Relaxed surfaces of ZrTi3N4 (Cmmm)

Miller indices refer to the conventional cell with roughly a = 6.2 Å, b = 8.7 Å, c = 3.1 Å. A slab's termination, or an adsorbate's site, needn't be the most stable one. Unless it was free, the lattice is the bulk crystal's, which may come from another functional.

A (201) slab (16 N, 12 Ti and 4 Zr atoms), relaxed in r2SCAN:
32
Lattice="6.1262 0 0 0.0054 6.1262 0 0 0 21.6034" pbc="T T F"
N 3.104 3.101 7.516
N 6.099 6.094 7.468
Zr 1.539 1.538 7.562
N 6.098 3.099 7.565
N 3.104 6.095 7.565
Ti 4.582 1.559 7.727
Ti 1.563 4.581 7.727
Ti 4.59 4.586 7.697
N 4.561 4.557 9.64
Zr 0.004 0.004 9.746
N 1.573 1.572 9.688
N 4.557 1.574 9.706
Ti 3.063 3.06 9.738
N 1.578 4.556 9.706
Ti 3.059 0.011 9.787
Ti 0.014 3.059 9.787
Ti 4.584 1.535 11.817
Ti 1.539 4.583 11.817
N 3.02 0.038 11.898
Ti 1.535 1.533 11.866
N 0.04 3.019 11.898
N 3.024 3.022 11.916
Zr 4.594 4.59 11.857
N 0.037 0.037 11.963
Ti 0.008 0.008 13.907
Ti 3.035 0.013 13.877
Ti 0.015 3.035 13.877
N 4.626 1.495 14.038
Zr 3.059 3.056 14.041
N 1.499 4.624 14.038
N 1.493 1.492 14.087
N 4.63 4.626 14.135

A (201) slab with H added as an adsorbate (1 H, 16 N, 12 Ti and 4 Zr atoms), relaxed in r2SCAN with the first 16 atoms held:
33
Lattice="6.1262 0 0 0.0054 6.1262 0 0 0 21.6034" pbc="T T F"
N 6.099 6.094 6.218
Zr 1.539 1.538 6.312
N 3.104 3.101 6.266
N 6.098 3.099 6.315
N 3.104 6.095 6.315
Ti 4.59 4.586 6.447
Ti 4.582 1.559 6.477
Ti 1.563 4.581 6.477
N 1.573 1.572 8.438
N 4.561 4.557 8.39
Zr 0.004 0.004 8.496
Ti 3.059 0.011 8.537
N 4.557 1.574 8.456
Ti 0.014 3.059 8.537
Ti 3.063 3.06 8.488
N 1.578 4.556 8.456
Ti 1.567 1.566 10.62
Ti 4.54 1.574 10.585
Ti 1.578 4.539 10.585
Zr 4.574 4.57 10.618
N 0.036 0.036 10.73
N 3.02 0.039 10.654
N 0.041 3.02 10.654
N 3.027 3.024 10.659
Ti 0.012 0.012 12.646
Ti 3.032 0.034 12.632
Ti 0.037 3.032 12.632
N 1.507 1.506 12.793
N 4.627 1.514 12.75
N 1.518 4.626 12.75
N 4.639 4.635 12.858
Zr 3.084 3.081 13.121
H 3.01 3.007 15.018

A (201) slab with H added as an adsorbate (1 H, 16 N, 12 Ti and 4 Zr atoms), relaxed in r2SCAN with the first 16 atoms held:
33
Lattice="6.1262 0 0 0.0054 6.1262 0 0 0 21.6034" pbc="T T F"
N 6.099 6.094 6.218
Zr 1.539 1.538 6.312
N 3.104 3.101 6.266
N 6.098 3.099 6.315
N 3.104 6.095 6.315
Ti 4.59 4.586 6.447
Ti 4.582 1.559 6.477
Ti 1.563 4.581 6.477
N 1.573 1.572 8.438
N 4.561 4.557 8.39
Zr 0.004 0.004 8.496
Ti 3.059 0.011 8.537
N 4.557 1.574 8.456
Ti 0.014 3.059 8.537
Ti 3.063 3.06 8.488
N 1.578 4.556 8.456
Ti 1.515 1.554 10.632
Ti 4.613 1.565 10.584
N 0.038 3.021 10.648
Ti 1.513 4.549 10.584
Zr 4.606 4.574 10.621
N 0.036 0.036 10.725
N 3.021 0.037 10.654
N 3.024 3.022 10.695
Ti 3.038 0.014 12.616
Ti 0.009 0.011 12.673
N 1.51 4.641 12.748
N 1.507 1.478 12.804
N 4.611 1.49 12.759
Ti 0.006 3.038 12.838
Zr 3.05 3.058 12.84
N 4.606 4.646 12.863
H 0.074 3.037 14.598

A (201) slab with Cl added as an adsorbate (1 Cl, 16 N, 12 Ti and 4 Zr atoms), relaxed in r2SCAN with the first 16 atoms held:
33
Lattice="6.1262 0 0 0.0054 6.1262 0 0 0 21.6034" pbc="T T F"
N 6.099 6.094 6.218
Zr 1.539 1.538 6.312
N 3.104 3.101 6.266
N 6.098 3.099 6.315
N 3.104 6.095 6.315
Ti 4.59 4.586 6.447
Ti 4.582 1.559 6.477
Ti 1.563 4.581 6.477
N 1.573 1.572 8.438
N 4.561 4.557 8.39
Zr 0.004 0.004 8.496
Ti 3.059 0.011 8.537
N 4.557 1.574 8.456
Ti 0.014 3.059 8.537
Ti 3.063 3.06 8.488
N 1.578 4.556 8.456
Ti 1.565 1.564 10.613
Ti 4.543 1.57 10.585
Ti 1.574 4.542 10.585
Zr 4.572 4.568 10.613
N 0.035 0.035 10.73
N 3.019 0.037 10.651
N 0.04 3.019 10.651
N 3.026 3.024 10.693
Ti 0.011 0.011 12.645
Ti 3.031 0.031 12.625
Ti 0.034 3.031 12.625
N 4.626 1.511 12.739
N 1.515 4.625 12.739
N 1.505 1.504 12.777
N 4.638 4.634 12.839
Zr 3.08 3.077 13.135
Cl 3.02 3.017 15.531

A (201) slab with Cl added as an adsorbate (1 Cl, 16 N, 12 Ti and 4 Zr atoms), relaxed in r2SCAN with the first 16 atoms held:
33
Lattice="6.1262 0 0 0.0054 6.1262 0 0 0 21.6034" pbc="T T F"
N 6.099 6.094 6.218
Zr 1.539 1.538 6.312
N 3.104 3.101 6.266
N 6.098 3.099 6.315
N 3.104 6.095 6.315
Ti 4.59 4.586 6.447
Ti 4.582 1.559 6.477
Ti 1.563 4.581 6.477
N 1.573 1.572 8.438
N 4.561 4.557 8.39
Zr 0.004 0.004 8.496
Ti 3.059 0.011 8.537
N 4.557 1.574 8.456
Ti 0.014 3.059 8.537
Ti 3.063 3.06 8.488
N 1.578 4.556 8.456
N 3.023 0.036 10.649
Ti 1.522 1.551 10.621
Ti 4.599 1.558 10.576
Ti 1.525 4.557 10.575
Zr 4.604 4.572 10.616
N 0.035 0.035 10.725
N 0.038 3.02 10.685
N 3.025 3.023 10.699
Ti 3.038 0.017 12.609
Ti 0.011 0.011 12.667
N 4.605 1.488 12.733
N 1.517 4.647 12.715
N 1.514 1.471 12.774
Ti 0.009 3.029 12.832
N 4.597 4.652 12.843
Zr 3.048 3.06 12.853
Cl 0.134 3.032 15.174

A (201) slab (16 N, 12 Ti and 4 Zr atoms), relaxed in HSE06+D4 with the first 16 atoms held:
32
Lattice="6.1262 0 0 0.0054 6.1262 0 0 0 21.6034" pbc="T T F"
N 6.099 6.094 6.218
Zr 1.539 1.538 6.312
N 3.104 3.101 6.266
N 6.098 3.099 6.315
N 3.104 6.095 6.315
Ti 4.59 4.586 6.447
Ti 4.582 1.559 6.477
Ti 1.563 4.581 6.477
N 1.573 1.572 8.438
N 4.561 4.557 8.39
Zr 0.004 0.004 8.496
Ti 3.059 0.011 8.537
N 4.557 1.574 8.456
Ti 0.014 3.059 8.537
Ti 3.063 3.06 8.488
N 1.578 4.556 8.456
Ti 1.539 1.538 10.547
Ti 4.574 1.547 10.488
Ti 1.551 4.572 10.488
N 3.021 0.038 10.612
N 0.041 3.021 10.612
N 3.025 3.022 10.625
Zr 4.595 4.591 10.56
N 0.039 0.039 10.689
Ti 3.024 0.024 12.534
Ti 0.026 3.024 12.534
Ti 0.008 0.008 12.579
N 4.627 1.497 12.707
Zr 3.064 3.062 12.71
N 1.501 4.626 12.707
N 1.496 1.495 12.763
N 4.634 4.63 12.821

A (201) slab with H added as an adsorbate (1 H, 16 N, 12 Ti and 4 Zr atoms), relaxed in HSE06+D4 with the first 16 atoms held:
33
Lattice="6.1262 0 0 0.0054 6.1262 0 0 0 21.6034" pbc="T T F"
N 6.099 6.094 6.218
Zr 1.539 1.538 6.312
N 3.104 3.101 6.266
N 6.098 3.099 6.315
N 3.104 6.095 6.315
Ti 4.59 4.586 6.447
Ti 4.582 1.559 6.477
Ti 1.563 4.581 6.477
N 1.573 1.572 8.438
N 4.561 4.557 8.39
Zr 0.004 0.004 8.496
Ti 3.059 0.011 8.537
N 4.557 1.574 8.456
Ti 0.014 3.059 8.537
Ti 3.063 3.06 8.488
N 1.578 4.556 8.456
Ti 4.517 1.592 10.528
Ti 1.596 4.516 10.528
N 3.018 0.037 10.61
Ti 1.577 1.576 10.555
N 0.039 3.018 10.61
N 3.026 3.023 10.632
Zr 4.569 4.565 10.566
N 0.034 0.033 10.707
Ti 3.011 0.047 12.549
Ti 0.049 3.011 12.549
Ti 0.006 0.006 12.574
N 1.505 1.504 12.718
N 4.63 1.512 12.682
N 1.516 4.629 12.682
N 4.642 4.638 12.787
Zr 3.094 3.091 13.033
H 3.007 3.004 14.925

A (201) slab with Cl added as an adsorbate (1 Cl, 16 N, 12 Ti and 4 Zr atoms), relaxed in HSE06+D4 with the first 16 atoms held:
33
Lattice="6.1262 0 0 0.0054 6.1262 0 0 0 21.6034" pbc="T T F"
N 6.099 6.094 6.218
Zr 1.539 1.538 6.312
N 3.104 3.101 6.266
N 6.098 3.099 6.315
N 3.104 6.095 6.315
Ti 4.59 4.586 6.447
Ti 4.582 1.559 6.477
Ti 1.563 4.581 6.477
N 1.573 1.572 8.438
N 4.561 4.557 8.39
Zr 0.004 0.004 8.496
Ti 3.059 0.011 8.537
N 4.557 1.574 8.456
Ti 0.014 3.059 8.537
Ti 3.063 3.06 8.488
N 1.578 4.556 8.456
Ti 4.52 1.588 10.53
Ti 1.592 4.519 10.53
N 3.017 0.036 10.608
Ti 1.574 1.573 10.554
N 0.038 3.017 10.608
Zr 4.569 4.565 10.565
N 0.032 0.032 10.705
N 3.026 3.023 10.664
Ti 3.012 0.044 12.546
Ti 0.047 3.012 12.546
Ti 0.006 0.006 12.575
N 1.502 1.501 12.708
N 4.631 1.508 12.671
N 1.512 4.63 12.671
N 4.644 4.64 12.771
Zr 3.089 3.086 13.037
Cl 3.014 3.011 15.423
